Relaxed structures: amorphous SiO2/HfO2 with an oxide layer of 75% W and 25% La

Each slab has the added oxide between SiO2 below and HfO2 above. Learned potentials melted, quenched and relaxed it. DFT then relaxed only its middle, for up to 12 steps.

A slab (Hf24La2O117Si24W6), relaxed in r2SCAN:
173
Lattice="10.5 0 0 0 10.5 0 0 0 31" pbc="T T F"
O 6.931 1.698 5.479
O 6.355 4.455 5.709
O 7.755 9.486 5.703
O 8.863 3.273 5.828
O 6.727 7.056 5.978
Si 7.271 3.165 6.123
O 9.401 7.14 6.066
Si 6.895 0.259 6.281
O 0.881 2.665 6.316
O 5.298 10.439 6.283
O 4.234 6.1 6.393
Si 8.002 7.991 6.365
Si 5.842 5.8 6.524
O 1.516 6.285 6.532
O 3.029 1.208 6.901
O 3.01 3.944 6.923
Si 10.006 3.238 6.965
Si 2.876 5.554 7.117
Si 10.464 6.344 7.072
Si 2.219 2.569 7.235
O 10.113 4.796 7.411
Si 4.367 0.51 7.486
O 7.133 3.147 7.736
O 7.339 0.576 7.839
O 8.03 8.326 7.95
O 6.109 5.636 8.111
O 9.803 2.257 8.284
O 5.075 1.674 8.389
O 4.183 9.731 8.449
O 10.271 7.116 8.496
Si 6.678 1.872 8.606
O 2.779 5.827 8.717
O 1.797 2.549 8.815
Si 8.895 7.682 9.155
Si 0.427 1.955 9.386
Si 6.308 6.311 9.58
O 0.704 0.414 9.829
O 7.903 6.568 9.807
O 5.462 7.722 9.771
Si 4.641 9.156 9.903
O 7.095 1.772 10.18
Si 2.517 5.36 10.246
O 9.168 8.816 10.248
O 5.897 5.081 10.545
O 0.99 4.886 10.645
O 5.48 10.34 10.632
O 3.287 9.029 10.749
O 3.464 4.149 10.758
O 0.217 2.407 10.991
O 2.854 6.588 11.181
Si 6.065 1.172 11.345
Si 0.693 0.833 11.431
Si 4.94 4.136 11.443
O 0.858 8.287 11.518
O 5.204 2.535 11.603
Si 2.459 8.053 11.724
Si 9.887 8.924 11.678
O 10.043 10.487 12.143
O 2.063 0.873 12.207
W 0.517 4.29 12.393
O 9.331 4.241 12.564
O 6.487 0.628 12.842
O 8.919 8.288 12.8
O 5.025 4.808 12.89
O 2.845 8.098 13.251
O 1.294 2.969 13.438
O 0.968 5.695 13.371
O 4.041 0.508 13.73
W 2.494 1.521 14.039
Si 5.594 0.305 14.194
Si 4.906 5.278 14.419
Si 9.277 8.35 14.379
O 0.327 8.197 14.592
O 3.411 5.655 14.739
Hf 1.957 7.085 14.749
O 5.902 6.564 14.83
O 5.657 9.355 14.935
O 1.53 0.54 15.087
O 8.513 7.149 15.092
O 8.832 9.779 15.092
O 3.355 2.553 15.18
O 5.939 1.411 15.339
O 5.515 4.086 15.31
Si 7.226 6.569 15.847
O 3.114 8.6 15.778
W 4.812 8.24 16.336
O 7.689 5.223 16.47
W 5.319 2.727 16.566
O 1.449 6.252 16.579
W 9.367 10.295 16.804
O 9.85 1.467 16.885
O 6.779 7.721 16.937
O 4.336 6.661 17
La 9.767 5.038 17.309
O 0.266 9.365 17.304
La 2.396 0.071 17.507
O 4.313 1.539 17.574
O 6.737 2.909 17.554
O 4.222 3.967 17.649
Hf 2.768 5.41 17.826
O 4.643 9.234 17.777
O 8.06 9.867 17.938
O 1.286 4.027 18.01
O 8.881 6.554 18.936
O 9.319 3.422 19.043
Hf 7.505 8.119 19.026
O 2.276 1.683 19.339
O 2.766 6.805 19.298
O 5.855 6.938 19.425
Hf 4.186 2.761 19.517
O 2.614 9.581 19.521
O 5.952 1.645 19.588
Hf 0.7 3.118 19.801
Hf 7.47 3.106 19.886
Hf 4.266 8.425 19.944
O 6.132 9.354 19.877
O 9.555 0.926 19.978
O 5.619 4.133 20.118
O 2.83 4.24 20.1
O 9.277 8.692 20.187
O 0.413 4.934 20.652
O 7.916 4.833 20.923
Hf 9.422 6.366 20.93
Hf 2.404 0.486 21.11
Hf 6.122 5.844 21.075
Hf 2.229 5.945 21.064
Hf 5.998 0.441 21.167
W 9.473 10.204 21.216
O 4.094 1.887 21.412
O 4.195 9.82 21.425
O 0.979 2.131 21.536
O 4.169 6.975 21.48
O 0.716 7.216 21.545
O 7.604 7.255 21.467
O 7.504 2.113 21.551
O 0.717 9.937 21.683
O 7.747 10.048 21.794
O 2.443 0.817 23.178
O 5.946 0.818 23.177
O 9.441 0.812 23.175
O 2.437 6.066 23.175
O 5.944 6.069 23.173
O 9.446 6.061 23.173
O 2.444 3.343 23.366
O 5.943 3.344 23.364
O 9.443 3.338 23.369
O 2.443 8.593 23.367
O 5.943 8.594 23.364
O 9.444 8.589 23.366
Hf 0.693 2.224 23.658
Hf 4.193 2.227 23.659
Hf 7.692 2.225 23.66
Hf 0.692 7.473 23.659
Hf 4.191 7.478 23.656
Hf 7.692 7.476 23.654
Hf 2.442 4.81 24.757
Hf 5.943 4.811 24.755
Hf 9.443 4.809 24.758
Hf 2.443 10.06 24.759
Hf 5.944 10.061 24.758
Hf 9.443 10.058 24.758
O 0.691 0.85 25.13
O 4.193 0.852 25.129
O 7.693 0.852 25.134
O 0.69 6.1 25.134
O 4.191 6.102 25.125
O 7.692 6.103 25.125
O 0.694 3.659 25.184
O 4.194 3.661 25.184
O 7.69 3.662 25.184
O 0.694 8.909 25.186
O 4.194 8.91 25.185
O 7.692 8.91 25.181

A slab (Hf24La2O117Si24W6), relaxed in r2SCAN:
173
Lattice="10.5 0 0 0 10.5 0 0 0 31" pbc="T T F"
O 0.493 5.216 5.405
O 2.573 7.153 5.592
O 10.473 7.84 5.847
O 10.097 2.412 6.008
Si 1.056 6.641 6.03
O 5.292 7.533 6.112
O 3.752 9.564 6.144
O 7.954 8.522 6.258
Si 0.107 3.94 6.396
Si 3.743 7.962 6.444
O 7.368 5.939 6.472
O 5.491 1.182 6.611
Si 6.806 7.455 6.728
O 10.063 10.273 6.735
Si 9.496 8.738 6.8
O 2.925 1.389 6.883
Si 4.159 0.345 7.037
O 8.011 1.134 7.144
Si 9.605 1.288 7.116
O 1.523 3.655 7.101
O 6.892 3.44 7.265
O 9.396 4.462 7.334
Si 6.64 1.864 7.542
Si 7.82 4.749 7.498
O 1.114 6.364 7.622
Si 2.595 2.684 7.774
O 3.295 7.754 8.009
O 3.906 3.559 8.093
O 6.683 7.696 8.339
O 9.544 8.254 8.361
O 10.08 1.79 8.61
O 5.128 5.672 8.561
O 4.412 10.347 8.573
Si 2.109 6.927 8.754
O 7.615 5.301 9.016
O 6.284 1.548 9.107
O 2.072 2.208 9.21
Si 4.027 4.717 9.214
Si 6.416 6.373 9.224
O 0.832 10.201 9.36
Si 0.758 1.308 9.626
O 2.702 5.633 9.56
Si 10.488 8.821 9.6
Si 5.406 0.349 9.748
O 1.233 7.734 9.841
O 4.508 3.994 10.54
O 6.477 9.872 10.535
O 6.219 6.634 10.823
O 9.531 8.992 10.849
O 4.462 0.437 11.106
O 0.448 1.62 11.18
O 9.85 6.581 11.808
O 2.662 2.734 11.915
Si 5.566 9.982 11.92
Si 3.992 3.698 12.057
La 1.451 5.788 12.052
Si 9.316 8.025 12.164
Si 6.31 7.302 12.32
Si 1.195 2.339 12.432
O 5.178 8.488 12.379
O 7.734 8.032 12.54
O 5.207 2.853 12.701
O 3.536 5.02 12.769
O 0.412 3.691 12.899
O 6.066 0.361 13.181
O 10.19 8.79 13.31
O 6.032 6.336 13.617
O 1.79 7.153 13.686
O 1.226 1.474 13.801
Si 5.316 1.671 13.776
O 2.245 9.652 13.793
O 8.734 2.993 14.094
Si 1.099 8.511 14.063
O 3.824 1.296 14.277
Si 2.39 0.579 14.504
O 10.064 5.655 14.642
W 10.341 3.993 14.81
O 6.145 2.27 15.019
O 1.505 3.803 15.423
W 6.127 6.207 15.511
O 7.132 4.777 15.645
O 0.72 8.683 15.647
W 7.91 2.534 15.68
O 6.726 7.882 15.773
O 8.425 0.925 15.857
O 2.236 0.455 16.105
O 4.461 5.858 16.145
O 9.436 3.485 16.394
O 9.098 7.314 16.663
La 3.333 3.495 16.886
O 4.531 0.987 17.207
W 0.078 8.203 17.285
O 4.073 8.657 17.325
O 7.042 2.591 17.505
W 3.313 10.256 17.567
O 6.351 6.398 17.715
O 0.836 6.653 17.732
Hf 7.612 8.137 17.736
O 6.837 10.059 18.013
O 9.361 9.312 18.078
O 1.546 9.392 18.066
O 2.81 5.346 18.219
Hf 4.333 6.631 18.295
O 2.18 2.44 18.354
W 6.941 1.207 18.675
O 8.198 7.238 19.446
O 3.386 10.464 19.395
O 4.999 4.885 19.531
O 8.356 1.328 19.726
O 5.537 1.38 19.703
O 0.099 4.336 19.667
Hf 1.351 5.989 19.66
O 5.498 7.641 19.716
O 2.926 7.431 19.933
O 0.304 7.847 19.865
O 0.647 0.743 20.078
Hf 1.377 2.727 20.095
Hf 6.797 5.872 20.111
O 7.763 4.149 20.187
Hf 1.592 9.421 20.186
O 2.41 4.597 20.772
O 2.986 2.24 21.195
O 8.305 9.54 21.216
Hf 9.52 0.573 21.326
Hf 4.334 0.75 21.326
Hf 4.254 4.122 21.297
Hf 9.343 4.471 21.316
Hf 9.249 7.806 21.257
Hf 4.376 7.979 21.348
O 2.995 9.542 21.615
O 10.325 2.603 21.716
O 0.189 6.06 21.689
O 8.075 6.169 21.71
O 5.266 6.006 21.789
O 0.251 9.47 21.831
O 5.505 9.584 21.795
O 5.411 2.528 21.871
O 9.492 0.788 23.448
O 9.493 4.29 23.444
O 9.49 7.789 23.445
O 4.241 0.791 23.452
O 4.241 4.295 23.455
O 4.241 7.791 23.455
O 6.771 0.787 23.639
O 1.522 4.286 23.649
O 6.772 4.287 23.64
O 6.768 7.785 23.646
O 1.521 0.788 23.652
O 1.522 7.789 23.65
Hf 0.409 2.537 23.934
Hf 5.656 2.537 23.93
Hf 0.409 6.037 23.93
Hf 5.654 6.035 23.938
Hf 0.408 9.537 23.933
Hf 5.656 9.537 23.932
Hf 2.995 0.787 25.04
Hf 8.242 0.785 25.03
Hf 2.994 4.287 25.041
Hf 8.244 4.285 25.029
Hf 2.994 7.788 25.042
Hf 8.245 7.784 25.031
O 4.291 2.541 25.407
O 9.54 2.54 25.404
O 4.291 6.038 25.416
O 9.54 6.035 25.401
O 4.293 9.54 25.411
O 9.541 9.534 25.405
O 1.849 2.538 25.466
O 7.098 2.535 25.453
O 1.848 6.038 25.461
O 7.099 6.033 25.459
O 1.85 9.538 25.465
O 7.1 9.538 25.454

A slab (Hf24La2O117Si24W6), relaxed in r2SCAN:
173
Lattice="10.5 0 0 0 10.5 0 0 0 30" pbc="T T F"
O 1.396 0.926 5.021
O 4.021 1.155 5.062
O 2.792 8.955 5.067
O 6.609 2.054 5.216
O 0.823 3.657 5.326
Si 2.76 0.124 5.481
O 9.337 1.757 5.468
O 4.261 6.503 5.518
O 4.731 3.863 5.591
Si 0.438 2.083 5.711
Si 5.057 2.26 5.748
O 1.676 6.366 5.915
Si 2.963 7.455 5.898
O 9.622 5.495 6.127
Si 7.914 2.068 6.221
Si 0.707 5.04 6.264
Si 5.08 5.308 6.316
O 6.716 5.609 6.328
O 8.079 3.522 6.925
Si 8.201 5.135 6.897
O 2.84 0.066 7.1
O 0.707 1.94 7.293
O 7.493 1.018 7.412
O 5.08 1.998 7.361
O 3.342 8.028 7.375
O 5.368 9.921 7.675
O 1.086 4.467 7.777
O 4.499 5.243 7.845
Si 3.788 9.513 7.868
Si 6.01 0.874 8.091
O 8.447 5.785 8.354
Si 0.792 3.009 8.495
O 1.9 2.197 9.365
Si 4.566 5.476 9.424
O 3.513 9.38 9.47
O 7.616 7.815 9.615
O 6.197 1.257 9.661
O 10.294 3.51 9.715
Si 7.625 6.202 9.67
O 6.125 5.652 9.802
O 3.994 4.111 10.044
O 3.693 6.733 9.951
O 8.03 10.204 10.479
Si 3.475 8.203 10.605
O 1.3 10.405 10.617
Si 1.826 1.393 10.766
O 9.922 8.403 10.81
Si 8.313 8.675 10.782
Si 7.108 0.938 11.013
O 8.438 5.743 10.968
Si 0.332 3.61 11.261
Si 3.345 3.59 11.414
O 3.186 1.949 11.465
O 1.824 4.254 11.486
O 2.063 8.214 11.451
O 4.777 8.492 11.535
Si 0.703 9.165 11.521
O 0.616 2.044 11.697
O 8.115 1.869 11.816
O 5.966 0.489 12.111
O 7.467 8.271 12.163
O 9.731 4.058 12.332
Si 8.502 5.159 12.474
O 4.377 4.025 12.567
Si 5.894 8.227 12.66
O 7.086 4.457 12.83
O 0.071 9.681 12.911
O 5.518 6.813 13.351
Si 5.712 3.933 13.492
La 9.67 1.513 13.607
O 8.963 6.214 13.556
O 3.683 0.62 13.891
W 5.434 0.603 13.938
O 5.981 2.404 13.904
O 5.85 9.241 13.91
O 3.128 6.492 14.614
La 9.263 8.116 14.623
Si 4.753 6.295 14.685
O 5.287 4.779 14.813
O 1.06 0.931 15.012
O 0.184 3.451 14.968
O 8.319 10.455 14.998
O 3.33 9.181 15.407
O 0.839 8.609 15.509
O 5.896 0.528 15.664
W 2.601 0.536 15.772
O 0.827 6.159 15.878
W 2.324 7.729 15.854
O 5.037 7.138 16.036
O 3.438 1.99 16.084
O 7.692 7.222 16.24
W 0.521 4.451 16.377
W 7.603 10.455 16.726
O 1.938 3.938 17.298
O 7.76 1.537 17.397
O 9.551 4.297 17.4
W 6.352 7.05 17.407
O 6.297 9.26 17.438
O 9.003 9.482 17.368
O 2.231 10.456 17.435
O 2.56 7.75 17.589
O 6.199 5.304 17.662
O 4.968 7.497 18.761
O 7.562 7.539 18.962
O 4.051 2.676 19.141
O 0.514 8.018 19.173
Hf 2.132 9.333 19.187
O 0.649 2.733 19.271
O 3.987 5.185 19.25
O 0.698 5.301 19.3
O 0.429 10.494 19.271
Hf 5.656 4.054 19.358
O 4.129 10.176 19.358
O 7.575 10.287 19.426
Hf 2.363 3.877 19.518
Hf 9.571 4.048 19.481
O 7.652 4.705 19.539
Hf 9.367 9.152 19.476
Hf 5.865 9.164 19.591
O 6.063 2.405 20.51
O 2.557 7.772 20.582
Hf 4.084 1.27 20.668
O 9.154 2.431 20.67
Hf 4.161 6.581 20.705
Hf 0.694 6.67 20.73
Hf 0.591 1.339 20.75
Hf 7.636 6.421 20.754
Hf 7.606 1.192 20.857
O 9.258 7.687 20.916
O 2.394 2.461 21.022
O 5.767 5.141 21.135
O 5.929 7.718 21.058
O 2.279 10.464 21.08
O 2.374 5.244 21.221
O 9.473 5.217 21.212
O 9.376 10.415 21.247
O 5.811 10.477 21.271
O 0.604 1.103 22.869
O 4.114 1.103 22.872
O 7.604 1.103 22.872
O 0.609 6.354 22.869
O 4.112 6.351 22.87
O 7.606 6.353 22.87
O 0.609 3.823 23.058
O 4.111 3.821 23.061
O 7.613 3.823 23.062
O 0.605 9.074 23.073
O 4.108 9.073 23.07
O 7.603 9.072 23.071
Hf 2.36 4.937 23.347
Hf 5.861 4.939 23.347
Hf 9.36 4.937 23.349
Hf 2.356 10.185 23.354
Hf 5.856 10.19 23.359
Hf 9.353 10.186 23.356
Hf 0.607 2.35 24.453
Hf 4.109 2.35 24.454
Hf 7.609 2.351 24.456
Hf 0.605 7.596 24.459
Hf 4.107 7.597 24.459
Hf 7.603 7.597 24.46
O 2.357 1.051 24.826
O 5.857 1.054 24.835
O 9.354 1.051 24.828
O 2.356 6.297 24.825
O 5.857 6.3 24.829
O 9.357 6.299 24.827
O 2.357 3.493 24.872
O 5.859 3.497 24.874
O 9.361 3.495 24.878
O 2.356 8.74 24.881
O 5.854 8.744 24.888
O 9.352 8.741 24.883

A slab (Hf24La2O117Si24W6), relaxed in r2SCAN:
173
Lattice="10.5 0 0 0 10.5 0 0 0 30" pbc="T T F"
O 1.267 0.123 5.092
O 0.49 7.967 5.197
O 6.557 0.323 5.287
O 2.345 2.781 5.264
O 9.202 10.196 5.333
O 3.813 0.568 5.404
O 9.549 5.747 5.585
Si 2.338 1.19 5.722
O 1.743 5.409 5.749
O 5.148 8.707 5.693
Si 0.176 9.542 5.664
O 7.135 4.186 5.91
Si 5.132 10.328 5.949
O 4.388 4.452 5.977
Si 0.481 6.482 5.982
O 7.004 6.656 6.006
Si 2.765 4.144 6.119
Si 7.849 10.387 6.217
Si 8.097 5.47 6.286
Si 6.256 7.944 6.624
Si 5.749 4.013 6.801
O 7.51 8.94 6.888
O 1.971 1.234 7.305
O 0.181 9.492 7.278
O 5.652 2.505 7.355
O 7.8 0.941 7.479
O 5.297 0.058 7.575
O 0.517 6.892 7.556
O 2.685 3.723 7.689
O 8.501 5.274 7.861
O 5.387 7.601 7.955
Si 6.307 1.23 8.126
O 5.978 4.854 8.191
Si 0.326 8.301 8.347
Si 2.272 2.344 8.435
Si 7.372 5.153 8.99
O 9.412 8.215 9.137
O 0.913 2.59 9.26
O 3.417 1.805 9.441
O 1.35 8.939 9.375
Si 5.103 7.621 9.571
O 6.381 1.388 9.732
O 7.429 6.602 9.703
O 3.527 7.856 9.688
O 7.81 4.011 10.031
O 5.922 8.937 10.085
Si 8.711 7.413 10.319
Si 2.441 8.698 10.514
O 5.225 6.458 10.808
Si 3.221 1.208 10.942
Si 0.682 2.741 10.852
O 9.746 6.359 10.916
O 3.113 10.107 10.979
O 9.62 2.297 11.101
Si 6.161 1.44 11.338
O 0.817 4.294 11.254
Si 8.398 3.341 11.366
O 8.095 8.412 11.443
O 1.861 1.849 11.54
Si 6.612 9.028 11.536
O 4.596 1.64 11.727
O 1.73 7.924 11.716
O 7.135 2.553 12.023
Si 10.344 5.347 12.021
O 6.621 0.055 12.054
Si 5.314 6.626 12.438
O 9.009 4.404 12.456
O 5.626 8.267 12.592
O 6.546 5.965 13.23
O 0.605 6.085 13.179
O 4.005 6.099 13.227
W 1.682 7.707 13.644
O 3.162 8.73 13.689
O 0.563 2.612 13.758
O 8.799 7.173 14.14
O 2.816 4.017 14.169
O 0.522 8.754 14.294
O 2.956 1.149 14.486
La 4.829 9.947 14.615
Si 3.44 5.463 14.662
La 8.911 2.784 14.82
W 1.96 2.528 14.886
W 7.423 6.541 14.891
O 2.28 6.55 15.033
O 7.091 1.172 15.084
O 6.251 7.963 15.292
O 7.649 4.758 15.366
O 4.385 5.218 15.911
O 0.507 2.129 16.188
O 2.997 9.255 16.299
O 10.083 4.516 16.476
O 2.574 3.14 16.615
O 5.229 2.305 16.801
O 7.949 6.799 16.766
O 5.657 10.127 16.761
W 6.707 1.317 16.9
O 8.023 2.695 16.93
Hf 6.746 8.442 17.413
O 8.058 10.367 17.515
W 0.722 3.558 17.571
Hf 8.098 4.773 17.589
Hf 4.247 4.196 17.734
O 6.168 4.498 18.028
W 2.725 8.931 17.982
O 1.843 4.822 18.172
O 5.553 7.209 18.207
O 2.441 7.255 18.33
O 9.732 3.633 18.735
O 1.381 9.948 18.682
O 6.764 1.641 18.885
O 3.968 9.865 18.935
O 1.286 2.311 18.967
O 4.131 2.662 19.231
O 7.89 5.871 19.255
O 6.617 9.252 19.318
O 3.97 5.297 19.455
Hf 8.143 0.09 19.555
Hf 2.892 1.135 19.589
O 0.144 6.228 19.736
Hf 5.8 6.145 20.023
O 9.272 8.899 20.027
Hf 2.057 6.013 20.117
O 9.741 0.987 20.406
Hf 5.74 2.364 20.535
Hf 10.499 2.903 20.67
O 4.475 7.634 20.683
Hf 5.246 9.394 20.726
Hf 0.459 9.541 20.669
Hf 9.028 6.174 20.824
O 4.342 0.789 20.932
O 6.343 4.218 20.934
O 1.645 7.907 21.043
O 1.693 0.709 21.104
O 6.916 0.666 21.143
O 1.626 4.207 21.055
O 9.195 4.244 21.22
O 7.158 7.382 21.163
O 0.381 2.476 22.74
O 5.628 2.482 22.745
O 0.373 5.98 22.744
O 5.625 5.976 22.73
O 0.374 9.471 22.746
O 5.628 9.472 22.739
O 2.905 2.475 22.939
O 8.154 2.479 22.933
O 2.899 5.976 22.932
O 8.152 5.979 22.943
O 2.902 9.474 22.933
O 8.153 9.48 22.946
Hf 1.79 0.725 23.225
Hf 7.041 0.729 23.229
Hf 1.789 4.225 23.223
Hf 7.038 4.229 23.224
Hf 1.784 7.726 23.227
Hf 7.04 7.728 23.224
Hf 4.373 2.476 24.328
Hf 9.625 2.478 24.322
Hf 4.375 5.975 24.315
Hf 9.623 5.977 24.331
Hf 4.374 9.473 24.321
Hf 9.626 9.477 24.333
O 0.418 0.728 24.695
O 5.667 0.725 24.697
O 0.418 4.229 24.695
O 3.227 4.227 24.749
O 5.668 4.232 24.696
O 0.417 7.728 24.705
O 3.226 7.725 24.748
O 5.666 7.722 24.692
O 3.227 0.724 24.752
O 8.478 0.734 24.757
O 8.476 4.226 24.753
O 8.475 7.729 24.758

A slab (Hf24La2O117Si24W6), relaxed in r2SCAN:
173
Lattice="10.5 0 0 0 10.5 0 0 0 31" pbc="T T F"
O 7.506 3.908 5.402
O 5.923 6.235 5.592
O 10.264 2.8 5.679
Si 8.931 3.667 6.188
O 4.933 3.802 6.235
Si 6.281 4.722 6.163
O 3.517 6.931 6.221
O 5.306 8.948 6.234
O 1.143 0.468 6.31
O 2.437 2.69 6.316
O 4.754 1.205 6.527
O 9.44 5.187 6.498
Si 5.055 7.336 6.457
Si 0.943 2.064 6.595
O 1.452 8.335 6.716
Si 3.985 2.627 6.864
O 1.377 5.684 7.041
Si 2.263 7.018 7.224
Si 4.836 10.209 7.192
Si 1.723 9.815 7.295
O 8.547 2.899 7.571
O 3.308 9.922 7.62
O 6.855 5.044 7.653
Si 10.419 5.594 7.719
O 5.298 7.05 8.045
O 0.447 2.175 8.165
O 3.798 2.827 8.469
O 10.167 6.987 8.496
O 5.816 10.239 8.498
Si 6.586 6.3 8.637
Si 9.658 3 8.75
O 7.691 7.498 8.702
O 1.031 9.946 8.716
O 2.628 7.058 8.804
O 10.247 4.505 8.902
Si 9.072 7.562 9.539
Si 5.902 0.34 10.013
O 9.552 9.011 10.035
Si 3.93 2.731 10.059
O 6.526 5.692 10.138
O 5.197 1.764 10.212
O 9.209 2.458 10.171
Si 0.6 9.462 10.169
O 7.471 0.521 10.295
Si 2.612 7.159 10.41
O 2.568 2.124 10.696
O 4.216 4.123 10.811
O 4.099 7.651 10.84
O 1.476 8.243 10.778
O 8.85 6.673 10.874
O 0.78 0.224 11.117
Si 8.23 1.63 11.159
O 5.266 9.994 11.244
O 2.353 5.813 11.297
Si 7.4 6.215 11.422
Si 1.868 1.182 11.8
O 7.241 2.667 11.893
O 6.55 7.478 12.019
Si 3.494 4.896 12.058
Si 4.945 7.462 12.205
O 9.096 0.946 12.344
O 2.995 0.24 12.461
O 7.61 5.136 12.56
Si 4.502 10.216 12.664
O 4.555 5.985 12.781
O 0.995 2.016 12.891
Si 7.628 3.637 13.15
O 3.212 3.95 13.298
O 4.484 8.639 13.256
Si 9.964 1.85 13.366
O 9.179 3.249 13.582
O 5.182 0.505 13.861
O 6.587 3.507 14.336
O 9.961 1.05 14.795
O 8.861 6.226 14.958
La 4.659 4.254 15.06
O 6.963 8.285 15.501
O 7.301 0.63 15.743
La 5.146 9.774 15.706
O 2.867 5.92 15.808
O 2.842 0.371 15.981
O 9.882 9.35 15.986
W 7.787 6.834 16.139
W 8.932 0.599 16.269
O 6.493 5.662 16.366
O 3.907 2.697 16.901
O 9.209 2.25 17.008
O 3.938 8.012 17.16
O 1.253 2.274 17.332
W 2.965 1.328 17.433
W 3.011 6.561 17.422
O 1.161 7.473 17.392
O 8.856 7.433 17.609
W 10.369 8.678 17.622
W 10.446 3.582 17.763
O 1.173 4.907 17.819
O 8.722 10.219 17.934
O 4.457 0.274 18.008
O 8.907 4.583 17.954
O 4.28 5.396 18.001
O 1.052 10.067 17.992
O 2.636 1.295 19.518
O 0.041 3.302 19.515
O 2.643 6.558 19.566
O 10.086 8.748 19.551
O 6.461 3.786 19.657
O 6.527 6.302 19.716
O 6.497 9.029 19.665
O 6.598 1.029 19.801
O 3.031 3.929 19.859
Hf 8.117 5.062 19.854
O 3.043 9.227 19.878
O 9.982 0.831 19.972
Hf 4.833 4.936 19.974
O 10.011 5.985 19.957
Hf 4.866 10.203 19.984
Hf 8.199 10.251 20.016
Hf 1.252 10.217 20.091
Hf 1.334 5.012 20.156
Hf 6.553 2.414 21.238
O 8.415 3.51 21.178
Hf 6.517 7.644 21.241
Hf 3.002 2.433 21.274
Hf 9.989 7.511 21.298
Hf 3.003 7.72 21.274
Hf 10.048 2.272 21.361
O 8.317 8.755 21.417
O 4.807 3.482 21.514
O 1.169 8.741 21.523
O 4.811 8.742 21.529
O 4.661 0.975 21.601
O 1.218 3.538 21.62
O 4.665 6.221 21.594
O 8.191 6.221 21.705
O 1.34 0.984 21.755
O 8.23 1.007 21.773
O 1.335 6.246 21.767
O 3.002 2.118 23.405
O 6.503 2.122 23.405
O 10.003 2.117 23.406
O 3.001 7.365 23.389
O 6.499 7.369 23.388
O 10.005 7.366 23.392
O 3.002 4.836 23.589
O 6.504 4.841 23.592
O 10.006 4.836 23.587
O 3.001 10.091 23.596
O 6.503 10.094 23.599
O 10.001 10.09 23.596
Hf 1.252 0.705 23.888
Hf 4.752 0.705 23.887
Hf 8.254 0.706 23.889
Hf 1.254 5.953 23.871
Hf 4.752 5.952 23.87
Hf 8.256 5.952 23.868
Hf 3.003 3.368 24.987
Hf 6.504 3.37 24.987
Hf 10.005 3.37 24.986
Hf 3.001 8.611 24.978
Hf 6.502 8.612 24.978
Hf 10.002 8.614 24.979
O 1.255 7.316 25.348
O 4.751 7.315 25.346
O 8.251 7.318 25.342
O 1.256 2.071 25.363
O 4.754 2.07 25.362
O 8.254 2.073 25.364
O 1.253 4.515 25.405
O 4.752 4.513 25.403
O 8.256 4.515 25.402
O 1.25 9.758 25.409
O 4.75 9.756 25.407
O 8.253 9.758 25.411
